Relaxed structures from a DFT study of Ti substituting for Si at the (112)[1-10] symmetric tilt grain boundary in C11b MoSi2

They can include metastable forms and reference structures, such as a clean host or a free molecule. Learned potentials proposed many of the starting structures, and made any amorphous part.

A periodic cell (Mo27Si53Ti), relaxed in r2SCAN:
81
Lattice="9.6053 0 0 0 9.6053 0 4.8027 4.8027 11.7272" pbc="T T T"
Mo 3.202 3.205 0
Mo 6.4 3.205 0
Mo 3.202 6.403 0
Mo 6.4 6.403 0
Si 1.621 1.625 1.262
Si 4.801 1.596 1.293
Si 7.981 1.624 1.262
Si 1.593 4.804 1.293
Si 4.801 4.804 1.287
Si 8.009 4.804 1.293
Si 1.621 7.984 1.262
Si 4.801 8.012 1.293
Si 7.98 7.984 1.262
Si 3.206 3.209 2.622
Si 6.396 3.209 2.622
Si 9.604 3.173 2.619
Si 3.206 6.399 2.622
Si 6.396 6.399 2.622
Si 9.604 6.435 2.619
Si 3.17 9.607 2.619
Si 6.432 9.606 2.619
Ti 9.604 9.606 2.601
Mo 1.62 1.623 3.943
Mo 4.801 1.601 3.908
Mo 7.982 1.623 3.943
Mo 4.801 4.804 3.912
Mo 8.004 4.804 3.908
Mo 11.203 4.804 3.908
Mo 1.62 7.985 3.944
Mo 4.801 8.007 3.908
Mo 7.981 7.985 3.943
Si 3.205 3.208 5.2
Si 6.397 3.208 5.2
Si 9.603 3.215 5.212
Si 3.205 6.4 5.2
Si 6.396 6.4 5.2
Si 9.604 6.393 5.212
Si 3.212 9.607 5.212
Si 6.39 9.607 5.212
Si 9.603 9.607 5.213
Si 4.801 4.804 6.534
Si 8.004 4.804 6.534
Si 11.204 4.804 6.534
Si 4.801 8.007 6.534
Si 8 8.003 6.54
Si 11.208 8.003 6.54
Si 4.801 11.206 6.534
Si 8 11.21 6.54
Si 11.208 11.21 6.54
Mo 6.402 3.203 7.818
Mo 12.805 3.203 7.817
Mo 6.402 6.405 7.817
Mo 9.604 6.405 7.825
Mo 12.805 6.405 7.818
Mo 6.402 9.607 7.825
Mo 9.604 9.607 7.812
Mo 12.806 9.607 7.825
Mo 9.604 12.809 7.825
Si 4.801 4.804 9.099
Si 8.002 4.804 9.105
Si 11.205 4.804 9.106
Si 4.801 8.005 9.106
Si 8.003 8.006 9.107
Si 11.204 8.006 9.107
Si 4.801 11.208 9.105
Si 8.003 11.208 9.107
Si 11.204 11.208 9.107
Si 6.404 6.407 10.427
Si 9.604 6.403 10.437
Si 12.803 6.407 10.428
Si 6.4 9.607 10.437
Si 9.604 9.606 10.433
Si 12.808 9.606 10.437
Si 6.404 12.806 10.427
Si 9.604 12.811 10.437
Si 12.803 12.806 10.427
Mo 4.801 4.804 11.695
Mo 8.014 4.804 11.717
Mo 11.193 4.804 11.717
Mo 4.801 8.018 11.717
Mo 4.801 11.196 11.717

A periodic cell (Mo56Si111Ti), relaxed in r2SCAN with the first 20 atoms held:
168
Lattice="9.056 0 0 4.528 9.0347 0 0 0 28.2001" pbc="T T T"
Mo 1.132 0.516 0
Mo 5.66 0.516 0
Mo 5.66 5.033 0
Mo 10.188 5.033 0
Si 3.396 4.014 1.13
Si 7.924 4.014 1.13
Si 7.924 8.532 1.13
Si 12.452 8.532 1.13
Si 5.66 2.734 1.343
Si 10.188 2.734 1.343
Si 5.66 7.251 1.343
Si 10.188 7.251 1.343
Si 5.66 2.734 26.857
Si 10.188 2.734 26.857
Si 5.66 7.251 26.857
Si 10.188 7.251 26.857
Si 3.396 4.014 27.07
Si 7.924 4.014 27.07
Si 7.924 8.532 27.07
Si 12.452 8.532 27.07
Mo 3.396 1.692 2.199
Mo 7.924 1.692 2.199
Mo 3.396 6.21 2.198
Mo 7.924 6.21 2.198
Si 1.132 0.558 2.745
Si 5.66 0.557 2.742
Si 5.66 5.075 2.743
Si 10.188 5.075 2.743
Si 3.396 3.955 3.552
Si 7.924 3.955 3.552
Si 7.923 8.473 3.553
Si 12.452 8.473 3.553
Mo 5.66 2.82 4.085
Mo 10.188 2.819 4.087
Mo 5.66 7.337 4.085
Mo 10.188 7.337 4.086
Si 3.395 1.7 4.739
Si 7.925 1.7 4.739
Si 3.395 6.217 4.737
Si 7.925 6.217 4.737
Si 5.66 0.55 5.404
Si 1.132 0.553 5.418
Si 5.66 5.067 5.406
Si 10.188 5.067 5.405
Mo 3.396 3.952 6.082
Mo 7.924 3.952 6.082
Mo 7.923 8.47 6.082
Mo 12.453 8.47 6.081
Si 5.66 2.829 6.694
Si 10.188 2.832 6.699
Si 5.66 7.35 6.685
Si 10.188 7.349 6.696
Si 3.397 1.681 7.385
Si 7.923 1.681 7.385
Si 3.395 6.203 7.389
Si 7.925 6.203 7.389
Mo 1.132 0.566 8.022
Mo 5.66 0.561 8
Mo 5.66 5.078 8
Mo 10.188 5.078 8.006
Si 3.398 3.966 8.681
Si 7.922 3.966 8.681
Si 7.92 8.489 8.691
Si 12.456 8.489 8.691
Si 5.66 2.814 9.348
Si 10.188 2.793 9.331
Si 5.66 7.335 9.282
Si 10.188 7.328 9.342
Mo 3.395 1.694 9.998
Mo 7.925 1.695 9.998
Mo 3.4 6.218 9.994
Mo 7.92 6.218 9.994
Si 5.66 0.548 10.527
Si 10.188 5.072 10.534
Si 5.66 5.087 10.551
Si 1.132 0.586 10.7
Si 3.401 3.954 11.34
Si 7.92 3.954 11.34
Si 7.915 8.481 11.342
Si 12.461 8.482 11.342
Mo 5.66 2.81 11.877
Mo 10.188 2.853 11.887
Mo 5.66 7.291 11.853
Mo 10.188 7.332 11.881
Si 3.369 1.733 12.691
Si 7.951 1.733 12.691
Si 3.35 6.273 12.731
Si 7.971 6.273 12.731
Si 5.66 0.502 12.944
Si 5.66 4.992 12.964
Si 10.188 5.02 12.964
Ti 1.132 1.298 14.1
Mo 3.358 3.999 14.1
Mo 7.963 3.999 14.1
Si 5.66 7.779 14.1
Mo 8.042 8.486 14.1
Mo 12.334 8.486 14.1
Si 5.66 4.992 15.236
Si 10.188 5.02 15.236
Si 5.661 0.502 15.256
Si 3.369 1.733 15.509
Si 7.952 1.733 15.509
Si 3.35 6.273 15.469
Si 7.971 6.273 15.469
Mo 5.661 2.81 16.323
Mo 10.189 2.853 16.313
Mo 5.661 7.291 16.347
Mo 10.189 7.332 16.319
Si 3.401 3.954 16.86
Si 7.92 3.954 16.86
Si 7.916 8.481 16.858
Si 12.462 8.481 16.858
Si 1.133 0.586 17.5
Si 5.661 5.087 17.649
Si 5.661 0.548 17.673
Si 10.189 5.072 17.666
Mo 3.396 1.694 18.202
Mo 7.926 1.694 18.202
Mo 3.401 6.218 18.206
Mo 7.92 6.218 18.206
Si 5.661 2.814 18.852
Si 10.189 2.793 18.869
Si 5.661 7.335 18.918
Si 10.189 7.328 18.858
Si 3.399 3.966 19.518
Si 7.923 3.966 19.518
Si 7.921 8.489 19.509
Si 12.457 8.489 19.509
Mo 1.133 0.566 20.178
Mo 5.661 0.56 20.2
Mo 5.661 5.078 20.2
Mo 10.189 5.078 20.194
Si 3.398 1.681 20.814
Si 7.924 1.681 20.814
Si 3.395 6.203 20.811
Si 7.926 6.203 20.811
Si 5.661 2.829 21.506
Si 10.189 2.831 21.501
Si 5.661 7.35 21.515
Si 10.189 7.349 21.504
Mo 3.396 3.952 22.118
Mo 7.925 3.952 22.118
Mo 7.924 8.47 22.118
Mo 12.453 8.47 22.118
Si 5.661 0.549 22.796
Si 1.133 0.553 22.782
Si 5.66 5.067 22.794
Si 10.189 5.066 22.795
Si 3.396 1.7 23.461
Si 7.925 1.7 23.461
Si 3.396 6.217 23.462
Si 7.925 6.217 23.462
Mo 5.66 2.82 24.115
Mo 10.188 2.819 24.113
Mo 5.66 7.337 24.114
Mo 10.188 7.337 24.114
Si 3.396 3.955 24.648
Si 7.924 3.955 24.648
Si 7.924 8.473 24.647
Si 12.453 8.473 24.647
Si 1.132 0.558 25.455
Si 5.66 0.558 25.458
Si 5.66 5.075 25.457
Si 10.188 5.075 25.457
Mo 3.396 1.692 26.001
Mo 7.924 1.692 26.001
Mo 3.396 6.21 26.002
Mo 7.925 6.21 26.002

A periodic cell (Mo56Si111Ti), relaxed in r2SCAN with the first 20 atoms held:
168
Lattice="9.056 0 0 4.528 9.0347 0 0 0 28.2001" pbc="T T T"
Mo 1.132 0.516 0
Mo 5.66 0.516 0
Mo 5.66 5.033 0
Mo 10.188 5.033 0
Si 3.396 4.014 1.13
Si 7.924 4.014 1.13
Si 7.924 8.532 1.13
Si 12.452 8.532 1.13
Si 5.66 2.734 1.343
Si 10.188 2.734 1.343
Si 5.66 7.251 1.343
Si 10.188 7.251 1.343
Si 5.66 2.734 26.857
Si 10.188 2.734 26.857
Si 5.66 7.251 26.857
Si 10.188 7.251 26.857
Si 3.396 4.014 27.07
Si 7.924 4.014 27.07
Si 7.924 8.532 27.07
Si 12.452 8.532 27.07
Mo 3.396 1.693 2.199
Mo 7.924 1.693 2.198
Mo 3.396 6.21 2.198
Mo 7.924 6.21 2.198
Si 1.132 0.558 2.742
Si 5.66 0.558 2.743
Si 5.66 5.075 2.742
Si 10.188 5.075 2.742
Si 3.396 3.956 3.555
Si 7.923 3.955 3.553
Si 7.923 8.473 3.553
Si 12.451 8.474 3.553
Mo 5.659 2.82 4.087
Mo 10.188 2.82 4.087
Mo 5.659 7.338 4.085
Mo 10.188 7.338 4.085
Si 3.395 1.7 4.739
Si 7.923 1.7 4.739
Si 3.396 6.219 4.737
Si 7.923 6.218 4.739
Si 1.132 0.551 5.406
Si 5.658 0.551 5.406
Si 5.661 5.067 5.403
Si 10.186 5.067 5.403
Mo 7.923 3.948 6.081
Mo 3.395 3.953 6.088
Mo 7.923 8.47 6.081
Mo 12.451 8.472 6.083
Si 5.659 2.83 6.7
Si 10.187 2.83 6.7
Si 5.661 7.351 6.696
Si 10.186 7.351 6.696
Si 3.395 1.688 7.393
Si 7.923 1.682 7.391
Si 3.395 6.197 7.375
Si 7.923 6.2 7.386
Mo 1.133 0.562 8.005
Mo 5.657 0.562 8.005
Mo 5.666 5.084 7.994
Mo 10.18 5.084 7.994
Si 3.395 3.97 8.705
Si 7.923 3.955 8.679
Si 7.923 8.486 8.683
Si 12.451 8.487 8.678
Si 5.66 7.338 9.35
Si 10.186 7.338 9.35
Si 5.642 2.815 9.364
Si 10.204 2.815 9.364
Mo 3.395 1.671 10.01
Mo 7.923 1.692 9.996
Mo 3.395 6.22 9.986
Mo 7.923 6.203 10.009
Si 1.121 0.549 10.544
Si 5.669 0.549 10.544
Si 5.679 5.072 10.517
Si 10.166 5.072 10.517
Si 12.451 8.476 11.344
Si 7.923 3.959 11.353
Si 7.923 8.466 11.352
Ti 3.395 4.028 11.469
Mo 5.701 2.787 11.912
Mo 10.144 2.787 11.911
Mo 5.668 7.336 11.901
Mo 10.177 7.336 11.901
Si 3.395 1.766 12.752
Si 7.923 1.775 12.763
Si 3.395 6.34 12.807
Si 7.923 6.289 12.763
Si 1.126 0.479 12.975
Si 5.663 0.479 12.976
Si 5.628 5.009 12.958
Si 10.217 5.009 12.958
Mo 7.922 3.994 14.106
Mo 7.922 8.524 14.102
Mo 12.45 8.507 14.12
Mo 3.394 3.998 14.199
Si 1.129 0.501 15.24
Si 5.66 0.501 15.24
Si 5.666 5.019 15.229
Si 10.179 5.019 15.229
Si 7.923 6.295 15.446
Si 3.395 1.769 15.477
Si 7.923 1.782 15.455
Si 3.395 6.293 15.482
Mo 5.657 2.821 16.313
Mo 10.188 2.821 16.313
Mo 5.662 7.341 16.313
Mo 10.184 7.341 16.313
Si 3.395 3.957 16.871
Si 7.923 3.956 16.853
Si 7.923 8.47 16.86
Si 12.451 8.475 16.86
Si 1.131 0.559 17.666
Si 5.659 0.559 17.666
Si 5.66 5.078 17.662
Si 10.186 5.078 17.662
Mo 3.395 1.694 18.201
Mo 7.923 1.695 18.199
Mo 3.395 6.214 18.206
Mo 7.923 6.212 18.198
Si 5.659 2.815 18.852
Si 10.187 2.815 18.852
Si 5.659 7.332 18.853
Si 10.187 7.332 18.853
Si 3.395 3.965 19.522
Si 7.923 3.965 19.518
Si 7.923 8.481 19.52
Si 12.451 8.482 19.521
Mo 1.131 0.563 20.196
Mo 5.659 0.563 20.196
Mo 5.659 5.08 20.195
Mo 10.187 5.08 20.195
Si 3.395 1.683 20.812
Si 7.923 1.683 20.811
Si 3.395 6.201 20.813
Si 7.923 6.2 20.809
Si 5.659 2.832 21.503
Si 10.187 2.832 21.503
Si 5.659 7.349 21.504
Si 10.187 7.349 21.504
Mo 3.395 3.952 22.119
Mo 7.923 3.952 22.117
Mo 7.923 8.47 22.118
Mo 12.451 8.47 22.118
Si 1.131 0.55 22.794
Si 5.66 0.55 22.794
Si 5.66 5.067 22.794
Si 10.187 5.067 22.794
Si 3.396 1.7 23.462
Si 7.923 1.7 23.461
Si 3.396 6.218 23.462
Si 7.923 6.218 23.461
Mo 5.66 2.82 24.114
Mo 10.188 2.82 24.114
Mo 5.66 7.337 24.114
Mo 10.188 7.337 24.114
Si 3.396 3.955 24.647
Si 7.924 3.955 24.647
Si 7.924 8.473 24.647
Si 12.452 8.473 24.647
Si 1.132 0.558 25.457
Si 5.66 0.558 25.458
Si 5.66 5.075 25.457
Si 10.188 5.075 25.457
Mo 3.396 1.692 26.001
Mo 7.924 1.692 26.001
Mo 3.396 6.21 26.002
Mo 7.924 6.21 26.001

A periodic cell (Mo56Si111Ti), relaxed in r2SCAN with the first 20 atoms held:
168
Lattice="9.056 0 0 4.528 9.0347 0 0 0 28.2001" pbc="T T T"
Mo 1.132 0.516 0
Mo 5.66 0.516 0
Mo 5.66 5.033 0
Mo 10.188 5.033 0
Si 3.396 4.014 1.13
Si 7.924 4.014 1.13
Si 7.924 8.532 1.13
Si 12.452 8.532 1.13
Si 5.66 2.734 1.343
Si 10.188 2.734 1.343
Si 5.66 7.251 1.343
Si 10.188 7.251 1.343
Si 5.66 2.734 26.857
Si 10.188 2.734 26.857
Si 5.66 7.251 26.857
Si 10.188 7.251 26.857
Si 3.396 4.014 27.07
Si 7.924 4.014 27.07
Si 7.924 8.532 27.07
Si 12.452 8.532 27.07
Mo 3.397 1.693 2.199
Mo 7.923 1.693 2.199
Mo 3.395 6.211 2.2
Mo 7.924 6.211 2.2
Si 1.132 0.558 2.734
Si 5.66 0.559 2.743
Si 5.66 5.075 2.739
Si 10.188 5.079 2.743
Si 3.396 3.959 3.552
Si 7.923 3.959 3.552
Si 7.924 8.476 3.556
Si 12.451 8.476 3.556
Mo 5.66 2.821 4.087
Mo 10.187 2.824 4.081
Mo 5.66 7.338 4.082
Mo 10.187 7.341 4.09
Si 3.397 1.705 4.739
Si 7.922 1.705 4.739
Si 3.396 6.222 4.74
Si 7.923 6.222 4.74
Si 1.131 0.552 5.381
Si 5.659 0.55 5.412
Si 5.659 5.069 5.405
Si 10.187 5.075 5.409
Mo 3.4 3.962 6.081
Mo 7.918 3.962 6.081
Mo 7.924 8.471 6.09
Mo 12.451 8.471 6.09
Si 5.659 2.828 6.692
Si 10.187 2.847 6.687
Si 5.659 7.343 6.681
Si 10.187 7.352 6.705
Si 3.407 1.696 7.378
Si 7.911 1.696 7.377
Si 3.389 6.207 7.398
Si 7.929 6.207 7.398
Mo 1.131 0.583 7.923
Mo 5.659 0.562 8.015
Mo 5.659 5.079 8.008
Mo 10.187 5.074 8.009
Si 3.39 3.968 8.686
Si 7.927 3.968 8.686
Si 7.901 8.496 8.717
Si 12.473 8.496 8.717
Si 5.659 7.221 9.312
Si 5.659 2.809 9.36
Si 10.187 2.816 9.362
Si 10.187 7.334 9.36
Mo 3.418 1.719 9.993
Mo 7.899 1.719 9.993
Mo 3.38 6.196 10.014
Mo 7.937 6.196 10.014
Ti 1.131 0.443 10.44
Si 10.187 5.063 10.546
Si 5.659 0.551 10.551
Si 5.659 5.056 10.57
Si 3.395 3.954 11.36
Si 7.922 3.954 11.36
Si 7.93 8.465 11.419
Si 12.444 8.465 11.419
Mo 5.659 2.804 11.909
Mo 10.187 2.823 11.912
Mo 5.659 7.298 11.944
Mo 10.187 7.335 11.906
Si 3.38 1.767 12.766
Si 7.937 1.767 12.766
Si 3.389 6.277 12.78
Si 7.928 6.277 12.781
Si 1.13 0.483 12.97
Si 5.659 0.497 12.983
Si 5.659 4.986 12.989
Si 10.187 5.004 12.977
Mo 3.393 3.985 14.117
Mo 7.923 3.985 14.116
Mo 7.93 8.501 14.14
Mo 12.441 8.5 14.14
Si 1.13 0.486 15.23
Si 5.658 0.486 15.243
Si 5.658 5.008 15.246
Si 10.186 5.002 15.24
Si 3.395 1.766 15.46
Si 7.922 1.766 15.46
Si 3.392 6.28 15.463
Si 7.925 6.28 15.463
Mo 5.658 2.81 16.315
Mo 10.186 2.808 16.313
Mo 5.658 7.327 16.315
Mo 10.186 7.324 16.317
Si 3.395 3.944 16.856
Si 7.922 3.944 16.856
Si 7.923 8.463 16.861
Si 12.45 8.463 16.861
Si 1.131 0.549 17.662
Si 5.659 0.548 17.666
Si 5.659 5.065 17.668
Si 10.187 5.064 17.666
Mo 3.395 1.685 18.203
Mo 7.923 1.685 18.203
Mo 3.395 6.201 18.203
Mo 7.923 6.201 18.203
Si 5.659 2.804 18.854
Si 10.187 2.804 18.853
Si 5.659 7.323 18.854
Si 10.187 7.321 18.855
Si 3.395 3.955 19.52
Si 7.923 3.955 19.52
Si 7.923 8.473 19.52
Si 12.451 8.473 19.52
Mo 1.131 0.554 20.197
Mo 5.659 0.554 20.198
Mo 5.659 5.071 20.198
Mo 10.187 5.071 20.197
Si 3.395 1.676 20.811
Si 7.923 1.676 20.811
Si 3.395 6.193 20.811
Si 7.923 6.193 20.811
Si 5.659 2.824 21.504
Si 10.187 2.824 21.503
Si 5.659 7.341 21.504
Si 10.187 7.341 21.504
Mo 3.395 3.946 22.119
Mo 7.923 3.946 22.119
Mo 7.923 8.463 22.119
Mo 12.451 8.463 22.119
Si 1.131 0.544 22.794
Si 5.659 0.544 22.795
Si 5.659 5.062 22.795
Si 10.187 5.062 22.795
Si 3.395 1.696 23.461
Si 7.923 1.696 23.461
Si 3.395 6.213 23.462
Si 7.923 6.213 23.462
Mo 5.659 2.816 24.115
Mo 10.187 2.816 24.114
Mo 5.659 7.333 24.114
Mo 10.187 7.333 24.114
Si 3.396 3.952 24.647
Si 7.924 3.952 24.647
Si 7.924 8.469 24.648
Si 12.451 8.469 24.647
Si 1.132 0.556 25.457
Si 5.66 0.555 25.457
Si 5.66 5.073 25.457
Si 10.188 5.073 25.457
Mo 3.396 1.691 26.002
Mo 7.924 1.691 26.002
Mo 3.396 6.208 26.002
Mo 7.924 6.208 26.002

A periodic cell (Mo56Si111Ti), relaxed in r2SCAN with the first 20 atoms held:
168
Lattice="9.056 0 0 4.528 9.0347 0 0 0 28.2001" pbc="T T T"
Mo 1.132 0.516 0
Mo 5.66 0.516 0
Mo 5.66 5.033 0
Mo 10.188 5.033 0
Si 3.396 4.014 1.13
Si 7.924 4.014 1.13
Si 7.924 8.532 1.13
Si 12.452 8.532 1.13
Si 5.66 2.734 1.343
Si 10.188 2.734 1.343
Si 5.66 7.251 1.343
Si 10.188 7.251 1.343
Si 5.66 2.734 26.857
Si 10.188 2.734 26.857
Si 5.66 7.251 26.857
Si 10.188 7.251 26.857
Si 3.396 4.014 27.07
Si 7.924 4.014 27.07
Si 7.924 8.532 27.07
Si 12.452 8.532 27.07
Mo 3.396 1.692 2.199
Mo 7.924 1.692 2.199
Mo 3.396 6.209 2.199
Mo 7.924 6.209 2.199
Si 1.132 0.557 2.742
Si 5.66 0.557 2.742
Si 5.66 5.074 2.743
Si 10.188 5.074 2.743
Si 3.396 3.954 3.553
Si 7.923 3.954 3.553
Si 7.923 8.471 3.552
Si 12.451 8.472 3.553
Mo 5.66 2.818 4.087
Mo 10.187 2.818 4.087
Mo 5.659 7.336 4.087
Mo 10.188 7.336 4.087
Si 3.395 1.698 4.737
Si 7.923 1.698 4.739
Si 3.395 6.216 4.739
Si 7.923 6.216 4.738
Si 1.131 0.548 5.407
Si 5.659 0.548 5.407
Si 5.659 5.065 5.405
Si 10.187 5.065 5.405
Mo 3.395 3.951 6.082
Mo 7.923 3.951 6.083
Mo 7.923 8.466 6.08
Mo 12.451 8.467 6.083
Si 5.659 2.829 6.696
Si 10.187 2.829 6.696
Si 5.66 7.347 6.696
Si 10.187 7.347 6.696
Si 3.395 1.676 7.385
Si 7.923 1.681 7.39
Si 3.395 6.198 7.39
Si 7.923 6.197 7.389
Mo 1.13 0.558 8.007
Mo 5.66 0.558 8.007
Mo 5.66 5.08 8.006
Mo 10.186 5.08 8.006
Si 3.395 3.961 8.678
Si 7.923 3.961 8.68
Si 7.923 8.475 8.678
Si 12.451 8.478 8.678
Si 5.665 2.814 9.339
Si 10.18 2.814 9.339
Si 5.655 7.33 9.348
Si 10.19 7.33 9.348
Mo 3.395 1.695 9.977
Mo 7.923 1.687 9.992
Mo 3.395 6.193 10.004
Mo 7.923 6.214 10.005
Si 1.151 0.564 10.55
Si 5.639 0.564 10.55
Si 5.656 5.072 10.541
Si 10.19 5.072 10.541
Si 7.922 3.953 11.333
Si 12.451 8.466 11.316
Si 3.394 3.952 11.37
Si 7.922 8.441 11.362
Mo 5.686 2.836 11.895
Mo 10.158 2.836 11.895
Mo 5.643 7.323 11.886
Mo 10.202 7.323 11.886
Si 7.923 1.792 12.746
Ti 3.394 1.716 12.768
Si 3.395 6.297 12.755
Si 7.923 6.283 12.756
Si 1.048 0.471 12.966
Si 5.74 0.471 12.966
Si 5.663 5.028 12.975
Si 10.182 5.028 12.975
Mo 3.394 4.042 14.127
Mo 7.922 4.001 14.1
Mo 7.922 8.483 14.117
Mo 12.45 8.528 14.084
Si 1.154 0.509 15.238
Si 5.635 0.509 15.238
Si 5.667 5.027 15.241
Si 10.178 5.027 15.241
Si 3.395 1.793 15.497
Si 7.923 1.787 15.455
Si 3.395 6.308 15.458
Si 7.923 6.301 15.459
Mo 5.666 2.829 16.316
Mo 10.18 2.829 16.316
Mo 5.66 7.348 16.314
Mo 10.186 7.348 16.314
Si 3.395 3.975 16.849
Si 12.451 8.483 16.847
Si 7.923 3.966 16.856
Si 7.923 8.477 16.867
Si 1.125 0.562 17.668
Si 5.665 0.562 17.668
Si 5.659 5.086 17.665
Si 10.187 5.086 17.665
Mo 3.395 1.702 18.196
Mo 7.923 1.698 18.196
Mo 3.395 6.221 18.202
Mo 7.923 6.217 18.203
Si 5.66 2.821 18.852
Si 10.186 2.821 18.852
Si 5.659 7.337 18.854
Si 10.187 7.337 18.854
Si 3.395 3.971 19.517
Si 7.923 3.969 19.52
Si 7.923 8.489 19.521
Si 12.451 8.487 19.518
Mo 1.132 0.568 20.196
Mo 5.658 0.568 20.196
Mo 5.659 5.084 20.196
Mo 10.187 5.084 20.196
Si 3.395 1.688 20.813
Si 7.923 1.687 20.81
Si 3.395 6.206 20.81
Si 7.923 6.205 20.811
Si 5.659 2.835 21.503
Si 10.187 2.835 21.503
Si 5.659 7.353 21.504
Si 10.187 7.353 21.504
Mo 3.395 3.956 22.117
Mo 7.923 3.955 22.117
Mo 7.923 8.473 22.118
Mo 12.451 8.473 22.117
Si 1.131 0.553 22.795
Si 5.66 0.553 22.795
Si 5.659 5.07 22.794
Si 10.188 5.07 22.794
Si 3.396 1.703 23.461
Si 7.923 1.703 23.461
Si 3.396 6.22 23.461
Si 7.923 6.22 23.461
Mo 5.66 2.822 24.113
Mo 10.188 2.822 24.113
Mo 5.66 7.339 24.114
Mo 10.188 7.339 24.113
Si 3.396 3.957 24.647
Si 7.924 3.957 24.647
Si 7.924 8.475 24.647
Si 12.452 8.475 24.647
Si 1.132 0.559 25.457
Si 5.66 0.559 25.457
Si 5.66 5.076 25.457
Si 10.188 5.076 25.457
Mo 3.396 1.693 26.001
Mo 7.924 1.693 26.001
Mo 3.396 6.21 26.001
Mo 7.924 6.21 26.001

A slab (Mo56Si111Ti), relaxed in r2SCAN with the first 20 atoms held:
168
Lattice="9.056 0 0 4.528 9.0347 0 0 0 40.27" pbc="T T F"
Si 5.659 2.78 17.809
Si 10.187 2.78 17.809
Si 5.659 7.297 17.809
Si 10.187 7.297 17.809
Si 3.395 4.061 18.023
Si 7.923 4.061 18.023
Si 7.923 8.578 18.023
Si 12.451 8.578 18.023
Mo 1.131 0.563 19.155
Mo 5.659 0.563 19.155
Mo 5.659 5.081 19.155
Mo 10.187 5.081 19.155
Si 3.395 4.065 20.284
Si 7.923 4.065 20.284
Si 7.923 8.582 20.284
Si 12.451 8.582 20.284
Si 5.659 2.782 20.499
Si 10.187 2.782 20.499
Si 5.659 7.3 20.499
Si 10.187 7.3 20.499
Si 3.393 2.139 6.498
Si 7.921 2.139 6.498
Si 3.393 6.657 6.498
Si 7.921 6.657 6.498
Mo 5.657 2.81 7.292
Mo 10.185 2.81 7.292
Mo 5.657 7.327 7.292
Mo 10.185 7.327 7.292
Si 3.393 3.994 7.931
Si 7.921 3.994 7.931
Si 7.921 8.511 7.931
Si 12.449 8.511 7.931
Si 1.129 0.598 8.425
Si 5.657 0.598 8.425
Si 5.657 5.115 8.425
Si 10.185 5.115 8.425
Mo 3.393 1.732 9.191
Mo 7.921 1.732 9.191
Mo 3.393 6.25 9.191
Mo 7.921 6.25 9.191
Si 5.657 2.846 9.805
Si 10.185 2.846 9.805
Si 5.657 7.364 9.805
Si 10.185 7.364 9.805
Si 3.393 3.994 10.47
Si 7.921 3.994 10.47
Si 7.921 8.511 10.47
Si 12.449 8.511 10.47
Mo 1.129 0.601 11.131
Mo 5.657 0.601 11.131
Mo 5.657 5.119 11.131
Mo 10.185 5.119 11.131
Si 3.393 1.725 11.763
Si 7.921 1.725 11.763
Si 3.393 6.243 11.763
Si 7.921 6.243 11.763
Si 5.658 2.868 12.448
Si 10.185 2.868 12.448
Si 5.657 7.386 12.448
Si 10.185 7.386 12.448
Mo 3.394 3.997 13.073
Mo 7.922 3.997 13.073
Mo 7.922 8.515 13.073
Mo 12.45 8.515 13.073
Si 1.13 0.598 13.729
Si 5.658 0.598 13.729
Si 5.658 5.115 13.729
Si 10.186 5.115 13.729
Si 3.394 1.743 14.412
Si 7.922 1.743 14.412
Si 3.394 6.261 14.412
Si 7.922 6.261 14.412
Mo 5.658 2.867 15.064
Mo 10.186 2.867 15.064
Mo 5.658 7.384 15.064
Mo 10.186 7.384 15.064
Si 3.394 4.001 15.598
Si 7.922 4.001 15.598
Si 7.922 8.519 15.598
Si 12.45 8.519 15.598
Si 1.13 0.605 16.402
Si 5.658 0.605 16.402
Si 5.658 5.122 16.402
Si 10.186 5.122 16.402
Mo 3.394 1.739 16.955
Mo 7.923 1.739 16.955
Mo 3.395 6.256 16.955
Mo 7.923 6.256 16.955
Mo 3.395 1.741 21.354
Mo 7.923 1.741 21.354
Mo 3.395 6.259 21.354
Mo 7.923 6.259 21.354
Si 1.131 0.607 21.904
Si 5.659 0.607 21.904
Si 5.659 5.124 21.903
Si 10.187 5.124 21.903
Si 3.396 4.004 22.71
Si 7.924 4.004 22.709
Si 7.923 8.522 22.71
Si 12.452 8.522 22.709
Mo 5.66 2.869 23.244
Mo 10.187 2.869 23.244
Mo 5.659 7.387 23.244
Mo 10.188 7.387 23.244
Si 3.396 1.749 23.898
Si 7.924 1.749 23.896
Si 3.396 6.266 23.896
Si 7.924 6.267 23.896
Si 1.132 0.602 24.576
Si 5.659 0.602 24.576
Si 5.66 5.118 24.572
Si 10.188 5.118 24.572
Mo 3.396 4.002 25.237
Mo 7.924 4.002 25.237
Mo 7.924 8.519 25.237
Mo 12.452 8.52 25.238
Si 5.658 2.879 25.861
Si 10.189 2.879 25.861
Si 5.661 7.398 25.859
Si 10.187 7.398 25.859
Si 7.924 1.731 26.545
Si 3.396 6.248 26.542
Si 7.924 6.25 26.54
Si 3.396 1.73 26.553
Mo 1.133 0.612 27.175
Mo 5.659 0.612 27.175
Mo 5.66 5.131 27.173
Mo 10.189 5.131 27.173
Si 3.396 4.004 27.844
Si 7.924 4.005 27.836
Si 7.924 8.526 27.849
Si 12.452 8.522 27.837
Si 5.663 2.858 28.496
Si 10.186 2.858 28.496
Si 5.662 7.377 28.495
Si 10.186 7.377 28.495
Mo 3.397 1.738 29.142
Mo 7.924 1.731 29.135
Mo 3.397 6.248 29.136
Mo 7.925 6.253 29.134
Si 1.153 0.615 29.818
Si 5.641 0.615 29.817
Si 5.66 5.127 29.788
Si 10.19 5.127 29.788
Si 3.397 3.973 30.485
Si 7.925 3.962 30.458
Si 7.925 8.504 30.509
Si 12.453 8.501 30.454
Mo 5.673 2.879 31.07
Mo 10.177 2.879 31.07
Mo 5.657 7.369 31.066
Mo 10.192 7.369 31.066
Si 7.925 1.719 31.832
Si 7.925 6.196 31.776
Si 3.397 6.289 31.824
Ti 3.397 1.763 32.039
Si 1.129 0.561 32.379
Si 5.665 0.561 32.379
Si 5.691 5.141 32.36
Si 10.159 5.141 32.36
Mo 7.925 3.911 32.97
Mo 3.397 4.108 33.007
Mo 7.925 8.311 33.027
Mo 12.453 8.481 32.964
Si 5.61 3.204 33.711
Si 10.239 3.204 33.71
Si 5.613 7.67 33.76
Si 10.237 7.67 33.761
